Relaxed point defects in TiAl3 (I4/mmm)

Each is one defect in a periodic cell, named by the atoms that it adds and removes. Nearby atoms may have rearranged, and its site needn't be the most stable one. Unless it was free, the lattice is the bulk crystal's, which may come from another functional.

Pd in place of one Ti atom (Al48PdTi15), relaxed in r2SCAN:
64
Lattice="7.6478 7.6478 0 0 -7.6478 8.5617 15.2957 -15.2957 17.1234" pbc="T T T"
Pd 0 0 0
Al 1.882 1.882 0
Ti 3.824 3.824 0
Al 5.765 5.765 0
Al 3.826 1.911 2.132
Al 5.737 3.822 2.132
Al 1.954 0 2.159
Al 7.648 5.694 2.159
Al 0 -3.824 4.281
Al 3.824 -3.824 4.281
Ti 1.905 -1.905 4.26
Ti 5.743 -1.905 4.302
Al 3.824 0 4.281
Al 7.648 0 4.303
Ti 9.552 1.905 4.302
Al 3.826 -5.737 6.43
Al 5.737 -3.826 6.43
Al 7.648 -1.954 6.403
Al 9.602 0 6.403
Ti 3.854 -7.648 8.562
Ti 7.648 -7.648 8.562
Al 5.737 -5.737 8.562
Al 9.559 -5.737 8.562
Ti 7.648 -3.854 8.562
Ti 11.472 -3.824 8.562
Al 9.53 -1.882 8.562
Al 13.385 -1.911 8.562
Al 7.648 -9.558 10.708
Al 5.738 -7.648 10.708
Al 9.558 -7.648 10.708
Al 7.648 -5.738 10.708
Al 11.47 -5.737 10.694
Al 9.559 -3.826 10.694
Al 13.385 -3.822 10.694
Al 11.474 -1.911 10.694
Al 7.648 -11.472 12.843
Al 11.472 -11.472 12.843
Al 11.472 -7.648 12.843
Ti 13.391 -5.743 12.821
Ti 9.552 -9.552 12.864
Al 11.47 -13.385 14.991
Al 9.559 -11.474 14.991
Al 13.385 -11.47 14.991
Al 11.474 -9.559 14.991
Al 15.296 -9.558 14.977
Al 13.386 -7.648 14.977
Al 17.206 -7.648 14.977
Al 15.296 -5.738 14.977
Ti 11.441 -15.296 17.123
Al 13.413 -13.413 17.123
Ti 15.296 -11.441 17.123
Al 17.206 -9.559 17.123
Al 13.341 -15.296 19.282
Al 15.296 -13.341 19.282
Al 17.206 -11.47 19.255
Al 19.118 -9.559 19.255
Ti 13.391 -17.2 21.383
Al 15.296 -15.296 21.382
Ti 17.2 -13.391 21.383
Ti 21.039 -13.391 21.426
Al 15.296 -20.989 23.527
Al 20.989 -15.296 23.527
Al 17.206 -19.118 23.553
Al 19.118 -17.206 23.553

Pd in place of one Al atom (Al47PdTi16), relaxed in r2SCAN:
64
Lattice="7.6478 7.6478 0 0 -7.6478 8.5617 15.2957 -15.2957 17.1234" pbc="T T T"
Al 3.838 1.912 2.139
Al 5.738 3.822 2.14
Al 7.648 5.722 2.142
Al 3.827 -0.005 4.274
Al 7.648 0.001 4.284
Ti 9.559 1.912 4.286
Al 3.81 -5.736 6.431
Al 5.739 -3.826 6.413
Al 3.824 -1.912 6.421
Al 7.648 -1.925 6.411
Al 9.558 0.003 6.43
Ti 3.821 -7.641 8.562
Al 5.737 -5.736 8.558
Ti 3.821 -3.831 8.562
Ti 7.648 -3.825 8.556
Al 9.565 -1.915 8.569
Al 13.379 -1.909 8.569
Ti 7.648 -0.04 8.552
Al 3.824 -9.56 10.702
Al 7.648 -9.546 10.703
Al 5.738 -7.646 10.702
Al 9.558 -7.646 10.702
Al 7.648 -5.736 10.702
Al 11.458 -5.736 10.701
Al 13.411 -3.852 10.702
Al 9.558 -3.826 10.702
Ti 5.743 -9.563 12.843
Ti 9.553 -9.563 12.843
Al 11.468 -7.653 12.836
Al 15.296 -3.867 12.761
Al 11.468 -3.819 12.836
Ti 13.343 -5.736 12.852
Al 11.485 -13.384 14.993
Al 9.557 -11.474 14.975
Al 13.386 -11.475 14.991
Al 11.472 -9.56 14.983
Al 15.296 -9.546 14.973
Al 13.387 -7.646 14.975
Al 17.204 -7.646 14.975
Al 15.296 -5.736 14.978
Ti 11.475 -15.288 17.123
Al 9.559 -13.384 17.12
Ti 11.475 -11.479 17.123
Ti 15.296 -11.431 17.114
Al 17.213 -9.557 17.13
Al 21.026 -9.563 17.13
Ti 15.296 -7.647 17.118
Al 13.427 -13.384 17.205
Al 17.164 -13.384 17.205
Al 11.472 -17.208 19.264
Al 13.411 -15.268 19.264
Al 17.18 -15.268 19.264
Pd 15.296 -13.384 19.264
Al 17.18 -11.499 19.264
Al 15.296 -15.252 21.323
Al 15.296 -19.121 21.407
Ti 13.391 -17.205 21.404
Ti 17.2 -17.205 21.404
Ti 17.248 -13.384 21.414
Ti 21.032 -13.384 21.41
Al 19.123 -11.467 21.397
Al 15.296 -21.032 23.549
Al 17.206 -19.123 23.553
Al 21.034 -15.292 23.553
